Relaxed structures from a DFT study of the gas-phase silylation Ga(CH3)3 + SiH2Cl2 → Ga(SiHCl2)(CH3)2 + CH4

They can include metastable forms and fragments. Learned potentials proposed many of the starting structures.

A free molecule (2 C, 2 Cl, 1 Ga, 7 H and 1 Si atoms, singlet), relaxed in ωB97X-D3(BJ):
13
pbc="F F F"
Ga -0.134 0.208 0.093
C -1.846 1.02 0.614
H -1.75 1.539 1.581
H -2.671 0.296 0.68
H -2.122 1.785 -0.132
C 1.584 1.147 0.231
H 1.476 2.196 0.544
H 2.114 1.116 -0.735
H 2.228 0.629 0.961
Cl 1.233 -3.106 0.53
Si 0.041 -2.026 -0.772
H -1.162 -2.863 -0.998
Cl 1.01 -1.941 -2.596
